Relaxed structures: P63mc CdS(10-10) on I41/amd ZrSiO4(100)

3 cells of CdS(10-10) on 2 of ZrSiO4(100), with [0001] along [010]; the film is strained by −2.3% and −3.8% in the plane and +3.5% along its normal. The learned potential PET-MAD placed the film on the substrate, for up to three pairs of terminations. DFT then relaxed up to 6 Å on each side of the interface, with the rest of the substrate held and the rest of the film rigid, and the same atoms of each slab alone.

The strained slab of P63mc CdS(10-10) alone (36 Cd and 36 S atoms), relaxed in r2SCAN+rVV10:
72
Lattice="0 6.6055 0 -11.9793 0 0 0 0 33.6" pbc="T T F"
S -11.504 6.01 6.627
S -7.511 6.01 6.627
S -3.518 6.01 6.627
Cd -11.502 1.642 7.471
Cd -7.508 1.642 7.471
Cd -3.515 1.642 7.471
Cd -9.507 5.41 8.002
Cd -5.513 5.41 8.002
Cd -1.52 5.41 8.002
S -9.506 2.865 8.254
S -5.513 2.865 8.254
S -1.52 2.865 8.254
S -9.508 6.153 10.488
S -5.515 6.153 10.488
S -1.522 6.153 10.488
Cd -9.508 2.059 10.655
Cd -5.515 2.059 10.655
Cd -1.522 2.059 10.655
S -11.505 2.913 11.896
S -7.511 2.913 11.896
S -3.518 2.913 11.896
Cd -11.504 5.432 11.856
Cd -7.511 5.432 11.856
Cd -3.518 5.432 11.856
Cd -11.504 2.129 14.297
Cd -7.511 2.129 14.297
Cd -3.518 2.129 14.297
S -11.505 6.217 14.256
S -7.511 6.217 14.256
S -3.518 6.217 14.256
S -9.508 2.913 15.617
S -5.515 2.913 15.617
S -1.522 2.913 15.617
Cd -9.508 5.432 15.576
Cd -5.515 5.432 15.576
Cd -1.522 5.432 15.576
Cd -9.508 2.129 18.018
Cd -5.514 2.129 18.018
Cd -1.521 2.129 18.018
S -9.508 6.217 17.977
S -5.515 6.217 17.977
S -1.522 6.217 17.977
S -11.505 2.913 19.338
S -7.511 2.913 19.338
S -3.518 2.913 19.338
Cd -11.504 5.432 19.297
Cd -7.511 5.432 19.297
Cd -3.518 5.432 19.297
Cd -11.504 2.129 21.739
Cd -7.511 2.129 21.739
Cd -3.518 2.129 21.739
S -11.505 6.217 21.698
S -7.511 6.217 21.698
S -3.518 6.217 21.698
Cd -9.508 5.362 22.94
Cd -5.514 5.362 22.94
Cd -1.521 5.362 22.94
S -9.508 2.85 23.106
S -5.514 2.85 23.106
S -1.521 2.85 23.106
S -9.506 6.169 25.345
S -5.513 6.169 25.345
S -1.52 6.169 25.345
Cd -9.507 2.109 25.593
Cd -5.514 2.109 25.593
Cd -1.521 2.109 25.593
Cd -11.502 4.946 26.125
Cd -7.509 4.946 26.125
Cd -3.516 4.946 26.125
S -11.504 2.709 26.973
S -7.511 2.709 26.973
S -3.518 2.709 26.973
